Relaxed structures from a DFT study of cyclo[CCHCHCHCH] adsorbed on Si-terminated TiSi(210) (axes b < c < a)

They can include metastable forms and reference structures, such as a clean host or a free molecule. Learned potentials proposed many of the starting structures, and made any amorphous part.

A slab (C5H4Si32Ti32), relaxed in rev-vdW-DF2 with the first 36 atoms held:
73
Lattice="10.9641 0 0 -4.5495 8.8918 0 0 0 25" pbc="T T F"
Si -0.157 1.901 6
Si 4.657 3.206 6
Si -2.432 6.347 6
Si 2.382 7.652 6
Ti 2.087 3.151 6.142
Ti 6.984 4.295 6.142
Ti -0.188 7.597 6.142
Ti 4.709 8.741 6.142
Ti 1.447 0.019 6.636
Ti 6.344 1.162 6.636
Ti -0.828 4.465 6.636
Ti 4.069 5.608 6.636
Si 3.774 1.107 6.778
Si 8.588 2.413 6.778
Si 1.499 5.553 6.778
Si 6.313 6.859 6.778
Si 8.401 0.67 8.426
Si 2.251 1.975 8.426
Si 6.126 5.116 8.426
Si -0.024 6.421 8.426
Ti -0.319 1.92 8.568
Ti 4.578 3.064 8.568
Ti -2.594 6.366 8.568
Ti 2.303 7.51 8.568
Ti 7.73 3.234 9.062
Ti 1.663 4.377 9.062
Ti 5.455 7.68 9.062
Ti -0.612 8.823 9.062
Si 6.182 1.181 9.204
Si -0.907 4.322 9.204
Si 3.907 5.627 9.204
Si -3.182 8.768 9.204
Si -0.155 0.744 10.852
Si 3.72 3.885 10.852
Si -2.43 5.19 10.852
Si 1.445 8.331 10.852
Ti 8.236 0.687 11.034
Ti 2.17 1.829 11.032
Ti 5.951 5.139 11.011
Ti -0.097 6.272 11.038
Ti 5.311 2.003 11.489
Ti -0.751 3.14 11.515
Ti 3.069 6.436 11.546
Ti -3.016 7.587 11.494
Si 7.627 3.13 11.602
Si 1.517 4.345 11.625
Si -0.763 8.798 11.605
Si 5.378 7.549 11.708
Ti -2.475 5.071 13.349
Ti 1.282 8.439 13.337
Ti -0.226 0.659 13.359
Si 6.197 3.913 13.394
Ti 3.584 3.967 13.379
Si 3.869 8.404 13.412
Si 1.306 2.736 13.543
Si -0.97 7.19 13.507
Ti 2.936 0.833 13.749
Ti 7.844 1.91 13.748
Ti 0.577 5.234 13.743
Ti 5.575 6.296 14.125
Si -3.199 7.675 14.13
Si 5.234 1.871 14.161
Si -0.959 3.163 14.205
Si 2.696 6.442 14.292
H 4.013 4.032 15.632
C 4.552 4.992 15.738
C 3.939 6.293 15.683
C 5.881 5.137 16.241
C 4.905 7.224 16.177
H 4.769 8.3 16.263
H 6.595 4.338 16.425
C 6.08 6.511 16.519
H 6.984 6.939 16.948

A slab (C5H4Si32Ti32), relaxed in rev-vdW-DF2 with the first 36 atoms held:
73
Lattice="10.9641 0 0 -4.5495 8.8918 0 0 0 25" pbc="T T F"
Si -0.157 1.901 6
Si 4.657 3.206 6
Si -2.432 6.347 6
Si 2.382 7.652 6
Ti 2.087 3.151 6.142
Ti 6.984 4.295 6.142
Ti -0.188 7.597 6.142
Ti 4.709 8.741 6.142
Ti 1.447 0.019 6.636
Ti 6.344 1.162 6.636
Ti -0.828 4.465 6.636
Ti 4.069 5.608 6.636
Si 3.774 1.107 6.778
Si 8.588 2.413 6.778
Si 1.499 5.553 6.778
Si 6.313 6.859 6.778
Si 8.401 0.67 8.426
Si 2.251 1.975 8.426
Si 6.126 5.116 8.426
Si -0.024 6.421 8.426
Ti -0.319 1.92 8.568
Ti 4.578 3.064 8.568
Ti -2.594 6.366 8.568
Ti 2.303 7.51 8.568
Ti 7.73 3.234 9.062
Ti 1.663 4.377 9.062
Ti 5.455 7.68 9.062
Ti -0.612 8.823 9.062
Si 6.182 1.181 9.204
Si -0.907 4.322 9.204
Si 3.907 5.627 9.204
Si -3.182 8.768 9.204
Si -0.155 0.744 10.852
Si 3.72 3.885 10.852
Si -2.43 5.19 10.852
Si 1.445 8.331 10.852
Ti 8.232 0.706 11.011
Ti 2.164 1.826 11.04
Ti 5.961 5.127 11.041
Ti -0.102 6.281 11.041
Ti 5.337 2.006 11.508
Ti -0.752 3.127 11.533
Ti 3.045 6.443 11.5
Ti -3.021 7.585 11.51
Si 1.512 4.346 11.623
Si 5.354 7.583 11.601
Si -0.759 8.807 11.622
Si 7.646 3.119 11.716
Ti 3.614 3.939 13.349
Ti -2.537 5.189 13.326
Ti 1.302 8.375 13.349
Ti -0.239 0.638 13.364
Si 3.875 8.356 13.368
Si 1.337 2.757 13.531
Si 6.187 3.932 13.53
Si -0.975 7.213 13.533
Ti 0.756 5.403 13.731
Ti 5.604 6.36 13.736
Ti 2.941 0.852 13.768
Ti 7.904 1.878 14.107
Si 5.205 1.858 14.163
Si -0.817 3.493 14.208
Si 3.037 6.313 14.198
Si -3.222 7.667 14.19
H 10.348 0.498 15.547
C 9.432 2.569 15.648
C 9.446 1.133 15.666
C 8.198 0.678 16.195
C 8.165 2.978 16.176
H 7.826 4.008 16.274
H 3.362 8.537 16.376
C 7.417 1.821 16.504
H 6.427 1.805 16.953

A slab (C5H4Si32Ti32), relaxed in rev-vdW-DF2 with the first 36 atoms held:
73
Lattice="10.9641 0 0 -4.5495 8.8918 0 0 0 25" pbc="T T F"
Si -0.157 1.901 6
Si 4.657 3.206 6
Si -2.432 6.347 6
Si 2.382 7.652 6
Ti 2.087 3.151 6.142
Ti 6.984 4.295 6.142
Ti -0.188 7.597 6.142
Ti 4.709 8.741 6.142
Ti 1.447 0.019 6.636
Ti 6.344 1.162 6.636
Ti -0.828 4.465 6.636
Ti 4.069 5.608 6.636
Si 3.774 1.107 6.778
Si 8.588 2.413 6.778
Si 1.499 5.553 6.778
Si 6.313 6.859 6.778
Si 8.401 0.67 8.426
Si 2.251 1.975 8.426
Si 6.126 5.116 8.426
Si -0.024 6.421 8.426
Ti -0.319 1.92 8.568
Ti 4.578 3.064 8.568
Ti -2.594 6.366 8.568
Ti 2.303 7.51 8.568
Ti 7.73 3.234 9.062
Ti 1.663 4.377 9.062
Ti 5.455 7.68 9.062
Ti -0.612 8.823 9.062
Si 6.182 1.181 9.204
Si -0.907 4.322 9.204
Si 3.907 5.627 9.204
Si -3.182 8.768 9.204
Si -0.155 0.744 10.852
Si 3.72 3.885 10.852
Si -2.43 5.19 10.852
Si 1.445 8.331 10.852
Ti 8.234 0.707 11.02
Ti 2.171 1.819 11.033
Ti 5.952 5.148 11.036
Ti -0.102 6.27 11.036
Ti 5.32 2.002 11.502
Ti -0.761 3.131 11.533
Ti 3.048 6.446 11.509
Ti -3.017 7.576 11.486
Si 1.511 4.348 11.62
Si 5.35 7.593 11.627
Si -0.758 8.793 11.612
Si 7.619 3.139 11.655
Ti 3.593 3.937 13.35
Ti -2.513 5.115 13.34
Ti 1.302 8.377 13.344
Ti -0.247 0.646 13.423
Si 3.871 8.361 13.442
Si 1.316 2.748 13.484
Si 6.169 3.938 13.52
Si -0.965 7.183 13.508
Ti 2.93 0.837 13.739
Ti 0.709 5.328 13.761
Ti 5.588 6.37 13.782
Ti 7.858 1.909 13.88
Si -3.198 7.627 14.143
Si 5.201 1.853 14.155
Si 2.98 6.303 14.196
Si -0.899 3.384 14.277
C 9.71 1.94 15.432
C -0.381 0.95 16.001
H 0.704 0.991 15.961
C 8.404 1.66 16.01
H 7.551 2.368 16.014
C 9.837 0.118 16.873
C 8.513 0.557 16.888
H 5.694 8.176 17.444
H 7.69 0.129 17.459

A slab (C5H4Si32Ti32), relaxed in rev-vdW-DF2 with the first 36 atoms held:
73
Lattice="10.9641 0 0 -4.5495 8.8918 0 0 0 25" pbc="T T F"
Si -0.157 1.901 6
Si 4.657 3.206 6
Si -2.432 6.347 6
Si 2.382 7.652 6
Ti 2.087 3.151 6.142
Ti 6.984 4.295 6.142
Ti -0.188 7.597 6.142
Ti 4.709 8.741 6.142
Ti 1.447 0.019 6.636
Ti 6.344 1.162 6.636
Ti -0.828 4.465 6.636
Ti 4.069 5.608 6.636
Si 3.774 1.107 6.778
Si 8.588 2.413 6.778
Si 1.499 5.553 6.778
Si 6.313 6.859 6.778
Si 8.401 0.67 8.426
Si 2.251 1.975 8.426
Si 6.126 5.116 8.426
Si -0.024 6.421 8.426
Ti -0.319 1.92 8.568
Ti 4.578 3.064 8.568
Ti -2.594 6.366 8.568
Ti 2.303 7.51 8.568
Ti 7.73 3.234 9.062
Ti 1.663 4.377 9.062
Ti 5.455 7.68 9.062
Ti -0.612 8.823 9.062
Si 6.182 1.181 9.204
Si -0.907 4.322 9.204
Si 3.907 5.627 9.204
Si -3.182 8.768 9.204
Si -0.155 0.744 10.852
Si 3.72 3.885 10.852
Si -2.43 5.19 10.852
Si 1.445 8.331 10.852
Ti 8.233 0.695 11.035
Ti 2.171 1.82 11.047
Ti 5.956 5.14 11.026
Ti -0.103 6.265 11.024
Ti 5.318 1.996 11.511
Ti -0.745 3.158 11.529
Ti 3.045 6.444 11.501
Ti -3.021 7.584 11.493
Si 7.622 3.136 11.619
Si 1.519 4.354 11.647
Si 5.349 7.575 11.608
Si -0.755 8.791 11.617
Ti 3.601 3.899 13.349
Ti 1.326 8.358 13.347
Ti -0.172 0.561 13.351
Ti -2.439 5.037 13.419
Si 1.322 2.692 13.484
Si 6.181 3.895 13.493
Si -0.955 7.175 13.459
Si 3.922 8.34 13.507
Ti 7.791 1.84 13.726
Ti 5.594 6.333 13.737
Ti 2.93 0.796 13.775
Ti 0.66 5.269 13.875
Si 5.212 1.822 14.195
Si -0.958 2.948 14.223
Si 2.993 6.268 14.161
Si -3.193 7.588 14.161
C -0.935 4.349 15.468
H 7.835 4.511 15.93
C -2.124 4.92 16.042
H 1.213 4.739 16.06
C 0.168 5.089 16.05
C -1.753 5.95 16.937
C -0.359 6.051 16.948
H -2.444 6.561 17.515
H 0.236 6.737 17.549
